Relaxed structures: amorphous Hf93Al7 oxynitride with 50% N

A learned potential made each cell by melting and quenching, and DFT then relaxed it at 0 K.

A cell of the glass, with its volume free (Al3Hf36N31O30), relaxed in r2SCAN+rVV10:
100
Lattice="10.8894 0 0 0 10.8894 0 0 0 10.8894" pbc="T T T"
Hf 5.945 1.311 0.233
O 4.448 8.112 0.232
Hf 2.466 1.461 0.387
Hf 9.897 2.458 0.386
Hf 8.249 9.828 0.363
O 8.094 1.022 0.579
N 4.113 0.241 0.678
O 5.404 5.809 0.829
O 10.652 6.143 0.763
O 0.792 0.557 0.924
O 2.273 6.135 1.031
Hf 0.892 7.839 1.148
N 8.43 3.554 1.26
N 10.008 9.036 1.26
N 0.404 3.564 1.479
Hf 5.319 9.555 1.462
O 5.757 2.907 1.572
N 8.233 6.181 1.598
Hf 6.752 4.764 1.969
O 7.244 8.961 2.042
O 2.866 2.632 2.053
Hf 3.866 6.427 2.206
O 6.216 0.49 2.508
Hf 9.823 4.838 2.459
N 9.93 1.385 2.636
Hf 8.041 1.924 2.695
Al 4.406 3.146 2.732
Hf 8.833 7.757 2.68
N 1.629 8.917 2.66
O 4.784 8.115 2.888
Hf 0.145 10.461 2.916
Hf 0.985 2.545 3.235
N 4.881 4.918 3.238
N 10.492 6.696 3.546
O 7.922 4.014 3.571
O 2.653 6.368 3.883
O 10.571 3.832 4.089
N 1.357 0.696 4.278
N 7.784 7.005 4.301
Hf 1.331 7.743 4.285
N 4.648 2.445 4.391
Hf 6.053 7.925 4.436
Hf 5.776 0.773 4.456
N 10.129 9.488 4.609
N 2.159 3.465 4.736
N 7.639 1.537 4.8
O 6.602 9.757 4.791
Hf 4.241 4.422 5.286
Hf 2.9 1.649 5.422
O 4.178 10.817 5.494
Hf 7.844 3.604 5.568
Hf 0.767 4.725 5.606
Hf 8.408 10.297 5.612
Hf 9.269 7.06 5.651
O 4.783 7.56 5.833
O 2.064 9.001 5.818
N 9.372 5.061 6.078
O 0.529 6.829 6.129
N 6.136 4.419 6.194
Hf 0.679 10.538 6.175
O 2.688 5.379 6.496
O 9.788 0.635 6.589
Hf 3.918 9.099 6.703
N 8.283 8.576 6.842
N 1.835 1.115 7.123
N 3.987 3.009 7.121
O 7.231 0.169 7.281
O 0.523 3.724 7.419
N 8.143 3.071 7.715
Hf 1.095 7.438 8.005
N 0.255 9.347 7.968
Hf 9.565 4.547 8.073
Hf 8.777 1.148 8.198
Hf 6.154 3.817 8.2
N 4.637 10.385 8.231
Hf 3.038 4.528 8.266
O 2.931 8.265 8.262
Al 9.423 8.598 8.27
Hf 3.832 1.396 8.427
Al 1.01 2.217 8.412
O 5.524 7.964 8.415
Hf 6.674 9.583 8.573
N 9.961 6.839 8.683
O 4.761 5.227 8.944
O 1.732 5.847 9.151
N 8.878 10.062 9.315
N 10.488 1.477 9.352
N 5.563 2.172 9.374
O 7.349 5.253 9.361
N 2.279 0.259 9.556
N 2.266 3.045 9.678
Hf 3.52 9.497 9.813
Hf 0.355 10.395 9.83
Hf 5.822 6.72 9.927
N 10.13 4.255 10.016
O 7.601 7.773 10.222
O 1.548 8.716 10.396
Hf 8.939 6.142 10.458
N 6.291 10.119 10.575
Hf 1.115 4.742 10.809

A cell of the glass, with its volume free (Al3Hf36N31O30), relaxed in r2SCAN+rVV10:
100
Lattice="10.8595 0 0 0 10.8595 0 0 0 10.8595" pbc="T T T"
Hf 4.491 5.614 0.046
N 6.135 1.109 0.13
N 3.493 2.093 0.071
O 2.991 10.311 0.215
O 8.637 2.547 0.417
N 0.803 2.613 0.377
O 9.964 5.223 0.411
Hf 7.136 10.099 0.403
N 10.802 0.086 0.468
N 6.119 4.096 0.469
Hf 4.131 8.742 0.733
Hf 1.822 0.916 1.107
Hf 10.109 7.214 1.093
O 8.66 8.901 1.2
Hf 5.038 2.442 1.403
Hf 0.512 4.323 1.482
N 4.472 6.777 1.771
O 8.017 0.323 2.018
N 8.111 6.176 2.042
N 6.025 9.319 2.149
N 1.054 6.297 2.274
Hf 10.02 10.484 2.284
Hf 8.287 2.426 2.44
N 4.314 4.162 2.47
O 3.596 1.357 2.714
O 2.934 9.119 2.658
O 1.817 3.429 2.921
N 10.022 3.764 2.902
N 10.3 8.487 2.922
N 0.994 0.488 2.975
Hf 6.083 5.349 2.985
Hf 2.876 5.581 2.987
Hf 7.942 8.03 2.973
N 6.239 1.933 3.234
Al 8.93 5.163 3.442
N 7.538 4.032 3.631
Hf 4.715 8.283 3.635
Hf 6.565 10.817 3.646
O 9.461 1.295 3.668
Hf 1.215 7.934 3.723
Hf 0.331 2.351 4.019
Hf 2.769 10.815 3.969
Hf 3.641 2.999 4.142
N 6.322 7.135 4.14
N 3.264 7.029 4.404
O 7.865 9.438 4.459
O 8.919 6.458 4.644
N 4.817 10.17 4.717
O 5.274 4.539 4.82
N 2.646 4.585 4.992
O 1.73 9.489 5.091
O 2.23 1.551 5.187
Hf 6.668 2.984 5.156
O 0.376 7.268 5.474
O 7.174 0.986 5.821
O 4.726 2.213 5.797
N 0.061 3.023 5.958
Hf 4.147 5.942 6.001
Hf 7.241 8.087 6.048
Al 9.748 6.528 6.183
O 7.764 4.036 6.479
Hf 1.408 4.597 6.543
Hf 0.359 9.208 6.506
O 9.243 8.955 6.596
Hf 5.33 0.159 6.653
N 5.594 7.09 6.942
N 10.651 0.174 7.199
Hf 1.2 1.578 7.183
O 10.489 5.334 7.265
N 6.664 9.626 7.308
Al 4.403 2.93 7.42
O 2.576 6.163 7.392
N 8.349 6.881 7.412
Hf 8.507 10.844 7.416
O 5.068 4.522 7.455
O 2.675 3.369 7.571
Hf 9.442 3.461 7.647
Hf 6.854 5.483 7.866
O 4.073 9.974 7.896
O 0.594 8.098 8.077
N 5.42 1.715 8.327
Hf 5.146 8.405 8.525
N 8.543 1.687 8.576
O 2.545 1.139 8.655
N 0.273 2.772 8.668
Hf 9.474 8.056 8.868
N 8.069 4.307 9.088
Hf 1.936 6.799 9.277
O 8.583 9.805 9.286
Hf 4.295 0.521 9.736
Hf 6.965 2.481 9.668
Hf 2.145 3.089 9.731
O 6.135 6.256 9.705
N 3.676 7.527 9.921
Hf 10.112 1.644 10.196
N 5.505 9.482 10.231
N 2.503 5.057 10.318
O 8.589 7.134 10.322
O 0.334 7.587 10.363
Hf 7.843 5.324 10.856

A cell of the glass, with its volume free (Al3Hf37N31O32), relaxed in r2SCAN+rVV10:
103
Lattice="10.851 0 0 0 10.851 0 0 0 10.851" pbc="T T T"
N 10.753 6.148 0.044
N 8.942 2.707 0.133
Hf 7.502 4.387 0.352
Hf 7.713 0.761 0.519
O 5.488 4.679 0.522
N 5.137 8.023 0.478
O 7.897 9.565 0.685
O 10.513 8.938 0.758
O 6.56 2.516 1.269
O 5.811 0.09 1.377
O 0.559 1.855 1.455
N 3.773 2.324 1.516
Hf 4.497 6.099 1.531
N 2.804 10.321 1.592
Hf 1.988 3.399 1.729
Hf 1.515 8.678 1.681
Hf 9.924 6.099 2.025
Hf 4.635 9.382 2.021
N 8.37 4.658 2.153
Hf 9.334 9.543 2.223
N 8.75 0.733 2.318
Hf 9.55 2.824 2.299
N 3.136 4.913 2.61
Hf 5.414 1.612 2.69
O 8.533 7.668 2.67
N 0.199 4.339 2.771
N 3.413 7.729 2.83
N 0.498 9.974 3.041
O 5.934 6.052 3.149
N 0.376 7.362 3.135
Hf 1.902 0.48 3.485
O 4.089 0.199 3.679
O 5.965 8.983 3.654
O 2.149 2.58 3.831
Hf 1.991 6.292 3.753
O 8.314 2.889 4.031
O 5.53 3.315 3.957
Hf 7.33 4.662 4.002
O 10.627 1.77 4.077
O 9.045 9.662 4.265
Hf 3.661 3.918 4.445
N 6.602 0.925 4.469
Hf 8.726 0.884 4.476
Al 0.494 3.385 4.493
Hf 4.88 7.347 4.463
O 8.764 5.908 4.637
Hf 7.99 7.903 4.673
Hf 0.255 8.938 4.888
N 3.792 5.86 5.058
Hf 5.272 10.371 5.194
N 1.477 4.783 5.283
N 1.716 10.429 5.489
N 1.505 7.384 5.729
O 6.508 6.927 5.804
O 10.202 3.806 5.886
Hf 10.454 5.94 5.92
O 9.594 7.859 5.925
Hf 6.154 2.3 5.958
N 4.418 8.66 6.092
O 7.12 9.333 6.124
O 7.02 4.18 6.166
O 9.589 0.268 6.328
N 4.402 3.842 6.476
N 4.587 1.035 6.642
Hf 2.631 5.757 6.676
O 1.569 2.258 6.842
Hf 2.471 8.937 6.982
Hf 0.542 0.504 7.126
Al 5.943 8.164 7.128
N 7.245 1.182 7.327
Al 0.42 3.705 7.341
N 0.543 9.391 7.65
Hf 5.876 4.884 7.737
Hf 3.39 2.614 7.775
Hf 8.371 9.974 7.789
N 10.722 5.548 7.922
O 2.06 4.278 8.116
O 5.363 6.795 8.252
O 2.518 7.006 8.295
Hf 5.347 0.26 8.434
O 10.288 2.67 8.399
N 6.507 9.316 8.627
Hf 8.268 2.22 8.719
N 3.705 9.686 8.694
O 4.619 3.899 9.009
O 7.373 4.098 8.958
N 9.055 8.36 9.034
N 3.884 1.417 9.437
Hf 9.417 6.416 9.37
N 9.095 0.364 9.474
N 1.01 0.506 9.462
Hf 1.496 5.542 9.733
Hf 3.735 7.877 9.713
Hf 10.833 9.468 9.654
O 6.476 1.507 9.818
Hf 0.005 2.056 10.34
Hf 7.092 8.229 10.341
Hf 2.741 10.745 10.313
N 1.933 8.723 10.429
O 1.394 3.661 10.595
N 7.797 6.321 10.583
Hf 4.923 2.717 10.695
O 3.092 6.114 10.813
